Relaxed crystal structures

LiCaYMgS4 (P2/m), relaxed in r2SCAN+rVV10:
{"group": "P2/m", "cell": {"a": 6.748, "b": 3.866, "c": 6.557, "beta": 109.85}, "sites": [["Y", "1a", 0, 0, 0], ["Li", "1g", 0.5, 0, 0.5], ["Ca", "1e", 0.5, 0.5, 0], ["Mg", "1f", 0, 0.5, 0.5], ["S", "2n", 0.2437, 0.5, 0.2581], ["S", "2m", 0.764, 0, 0.2644]]}

Ca2MgSeS2 (P3m1), relaxed in r2SCAN:
{"group": "P3m1", "cell": {"a": 3.969, "c": 9.725}, "sites": [["Mg", "1a", 0, 0, 0], ["Se", "1b", "1/3", "2/3", 0.1558], ["Ca", "1c", "2/3", "1/3", 0.3412], ["S", "1a", 0, 0, 0.511], ["Ca", "1b", "1/3", "2/3", 0.6823], ["S", "1c", "2/3", "1/3", 0.8532]]}

LiCa2YMg2S6 (C2/m), relaxed in r2SCAN+rVV10:
{"group": "C2/m", "cell": {"a": 6.718, "b": 11.558, "c": 6.574, "beta": 109.95}, "sites": [["Y", "2b", 0, 0.5, 0], ["Ca", "4g", 0, 0.1646, 0], ["Li", "2c", 0, 0, 0.5], ["Mg", "4h", 0, 0.3324, 0.5], ["S", "4i", 0.2669, 0, 0.2631], ["S", "8j", 0.2483, 0.3335, 0.2655]]}

LiCa6Mg4ScS12 (C2), relaxed in r2SCAN+rVV10:
{"group": "C2", "cell": {"a": 6.658, "b": 11.53, "c": 13.302, "beta": 109.49}, "sites": [["Sc", "2a", 0, 0, 0], ["Li", "2a", 0, 0.3336, 0], ["Mg", "2a", 0, 0.6667, 0], ["Mg", "2b", 0, 0.001, 0.5], ["Mg", "2b", 0, 0.3338, 0.5], ["Mg", "2b", 0, 0.6653, 0.5], ["Ca", "4c", 0.0011, 0.1684, 0.2503], ["Ca", "4c", 0.0023, 0.4988, 0.2504], ["Ca", "4c", -0.0027, 0.833, 0.2503], ["S", "4c", 0.2454, 0.1615, 0.1154], ["S", "4c", 0.2506, 0.5035, 0.1155], ["S", "4c", 0.2349, 0.8351, 0.1154], ["S", "4c", 0.7569, 0.1668, 0.3854], ["S", "4c", 0.7568, 0.5, 0.3856], ["S", "4c", 0.7575, 0.8333, 0.386]]}

Li2Ca6Mg3ZrS12 (C2/m), relaxed in r2SCAN:
{"group": "C2/m", "cell": {"a": 6.7, "b": 11.603, "c": 13.335, "beta": 109.56}, "sites": [["Zr", "2a", 0, 0, 0], ["Li", "4g", 0, 0.3332, 0], ["Mg", "2c", 0, 0, 0.5], ["Mg", "4h", 0, 0.335, 0.5], ["Ca", "4i", 0.5037, 0, 0.2506], ["Ca", "8j", -0.0013, 0.1683, 0.2505], ["S", "4i", 0.7581, 0, 0.1165], ["S", "8j", 0.2374, 0.1597, 0.1165], ["S", "4i", 0.2569, 0, 0.386], ["S", "8j", 0.7573, 0.1669, 0.3856]]}

Li2Ca6Mg3ZrS12 (C2/m), relaxed in r2SCAN+rVV10:
{"group": "C2/m", "cell": {"a": 6.674, "b": 11.559, "c": 13.291, "beta": 109.56}, "sites": [["Zr", "2a", 0, 0, 0], ["Li", "4g", 0, 0.3331, 0], ["Mg", "2c", 0, 0, 0.5], ["Mg", "4h", 0, 0.335, 0.5], ["Ca", "4i", 0.5037, 0, 0.2505], ["Ca", "8j", -0.0014, 0.1684, 0.2504], ["S", "4i", 0.7569, 0, 0.1163], ["S", "8j", 0.2379, 0.1603, 0.1163], ["S", "4i", 0.2567, 0, 0.3858], ["S", "8j", 0.7573, 0.1669, 0.3856]]}

Li2Ca6Mg3ZrS12 (Cm), relaxed in r2SCAN+rVV10:
{"group": "Cm", "cell": {"a": 6.68, "b": 11.569, "c": 13.298, "beta": 109.56}, "sites": [["Zr", "2a", 0, 0, -0.0006], ["Li", "4b", -0.0032, 0.3333, -0.0046], ["S", "2a", 0.7586, 0, 0.116], ["S", "4b", 0.2372, 0.1595, 0.116], ["Mg", "2a", 0.4849, 0, 0.2308], ["Mg", "4b", 0.989, 0.1652, 0.2309], ["S", "2a", 0.2325, 0, 0.3487], ["S", "4b", 0.729, 0.1668, 0.3428], ["Ca", "2a", 0.9858, 0, 0.48], ["Ca", "4b", 0.9878, 0.3335, 0.48], ["S", "2a", 0.7433, 0, 0.6139], ["S", "4b", 0.243, 0.1668, 0.6141], ["Ca", "2a", 0.4961, 0, 0.7483], ["Ca", "4b", 0.0009, 0.1683, 0.7484], ["S", "2a", 0.2427, 0, 0.8822], ["S", "4b", 0.7615, 0.1604, 0.8822]]}

Li2Ca6Mg3ZrS12 (C2), relaxed in r2SCAN+rVV10:
{"group": "C2", "cell": {"a": 6.843, "b": 11.8, "c": 13.981, "beta": 110.77}, "sites": [["Zr", "2a", 0, -0.0015, 0], ["Mg", "2a", 0, 0.6687, 0], ["Mg", "4c", 0.8228, 0.4902, 0.5471], ["Li", "4c", 0.8425, 0.2, 0.5423], ["Ca", "4c", 1.0082, 0.1705, 0.2322], ["Ca", "4c", 1.009, 0.4935, 0.2212], ["Ca", "4c", 1.0205, 0.8313, 0.2564], ["S", "4c", 0.2516, 0.1552, 0.1081], ["S", "4c", 0.2685, 0.5047, 0.1098], ["S", "4c", 0.2171, 0.8343, 0.1132], ["S", "4c", 0.7776, 0.1538, 0.368], ["S", "4c", 0.7843, 0.5088, 0.3703], ["S", "4c", 0.7496, 0.8355, 0.3599]]}
